Relaxed point defects in In2SnS (I-42d)

Each is one defect in a periodic cell, named by the atoms that it adds and removes. Nearby atoms may have rearranged, and its site needn't be the most stable one. Unless it was free, the lattice is the bulk crystal's, which may come from another functional.

One interstitial He atom (HeIn64S32Sn32), relaxed in r2SCAN+rVV10:
129
Lattice="12.3951 12.3951 0 -12.3951 12.3951 0 0 12.3951 12.7272" pbc="T T T"
S -3.089 3.112 0.001
Sn -6.191 6.21 0.002
Sn 0.019 6.217 0.01
S -3.094 9.291 0.001
S 9.251 9.312 0.002
Sn -6.19 12.401 0.002
S -9.303 15.477 0
S -3.082 15.472 0.004
S 3.085 15.51 0.003
S 3.094 21.69 0.001
Sn -0.004 24.791 0.011
In -1.644 4.662 1.592
In -4.536 7.752 1.597
In 1.691 7.76 1.587
In -7.853 10.849 1.587
In -1.645 10.845 1.587
In 4.557 10.9 1.611
In -10.742 13.941 1.599
In -4.536 13.943 1.597
In 1.656 13.951 1.588
In 7.861 13.976 1.602
In -7.852 17.024 1.591
In -1.646 17.041 1.582
In 4.543 17.052 1.588
In -4.549 20.095 1.617
In 1.653 20.149 1.596
In -1.68 23.237 1.582
Sn -0.004 3.105 3.184
S -3.093 6.197 3.186
Sn -6.202 9.303 3.182
Sn 0.006 9.293 3.174
S -3.092 12.385 3.182
S 3.096 12.407 3.191
S 9.293 12.398 3.185
Sn -6.204 15.486 3.189
Sn -0.002 15.498 3.18
Sn 6.197 15.518 3.192
S -9.286 18.583 3.184
S -3.09 18.574 3.189
S 3.099 18.593 3.182
Sn -6.2 21.698 3.194
Sn -0.014 21.704 3.176
S 3.1 24.783 3.185
In -1.545 7.65 4.775
In 1.552 10.948 4.767
In -4.648 10.954 4.774
In -7.75 13.835 4.782
In -1.548 13.84 4.768
In 4.659 13.846 4.774
In -4.655 17.146 4.774
In -10.843 17.151 4.773
In 1.551 17.152 4.767
In 7.751 17.164 4.785
In -7.751 20.044 4.78
In -1.55 20.043 4.771
In 4.647 20.043 4.775
In -4.64 23.345 4.78
In 1.545 23.347 4.772
In -1.55 26.24 4.776
Sn 3.098 9.303 6.371
S 0.009 12.393 6.353
Sn -9.293 15.5 6.368
Sn -3.085 15.507 6.356
Sn 3.102 15.495 6.355
Sn 9.306 15.507 6.369
S -6.198 18.591 6.365
S -0.008 18.587 6.352
S 6.197 18.601 6.374
Sn -3.082 21.701 6.372
Sn 3.111 21.71 6.366
Sn 9.294 21.693 6.366
S -6.195 24.784 6.365
S -0.001 24.788 6.366
S 6.195 24.78 6.373
S 0 30.985 6.365
In -1.422 10.837 7.936
In -4.764 13.967 7.932
In 4.772 17.026 7.938
In -4.751 20.147 7.95
In 1.429 20.156 7.927
In -4.746 26.339 7.948
In 1.447 13.946 7.951
In -1.439 17.048 7.96
In -7.643 17.051 7.956
In -10.96 20.149 7.957
In 7.634 20.16 7.974
In -7.637 23.241 7.959
In -1.428 23.242 7.967
In 4.761 23.24 7.98
In 1.444 26.341 7.956
In -1.441 29.449 7.965
Sn 3.093 12.396 9.546
Sn -3.052 12.45 9.484
S -6.194 15.5 9.54
S 0.005 15.489 9.545
Sn 3.046 18.547 9.482
Sn -9.304 18.603 9.545
Sn -3.1 18.603 9.545
S -6.194 21.686 9.547
Sn -3.1 24.791 9.545
S -6.193 27.875 9.541
S 0.002 27.886 9.55
Sn 9.285 18.6 9.554
S 0.015 21.686 9.556
S 6.197 21.692 9.583
Sn 3.097 24.803 9.556
S -0.009 34.082 9.556
In -1.538 14.064 11.145
In -4.646 16.948 11.136
In 1.541 16.932 11.147
In -1.542 20.248 11.138
In 4.61 20.157 11.075
In -7.749 20.252 11.137
In -10.853 23.142 11.14
In -4.645 23.137 11.138
In 7.787 23.233 11.083
In -7.747 26.441 11.134
In -1.536 26.432 11.135
In 4.641 26.476 11.138
In -4.635 29.308 11.138
In 1.537 29.353 11.137
In 1.585 23.117 11.153
In -1.583 32.666 11.153
S 3.149 21.672 12.723
He 6.203 21.691 12.716
Sn 0.022 24.78 12.723
Sn 6.218 24.847 12.715
Sn -6.204 30.95 12.708
Sn -0.009 31.014 12.725
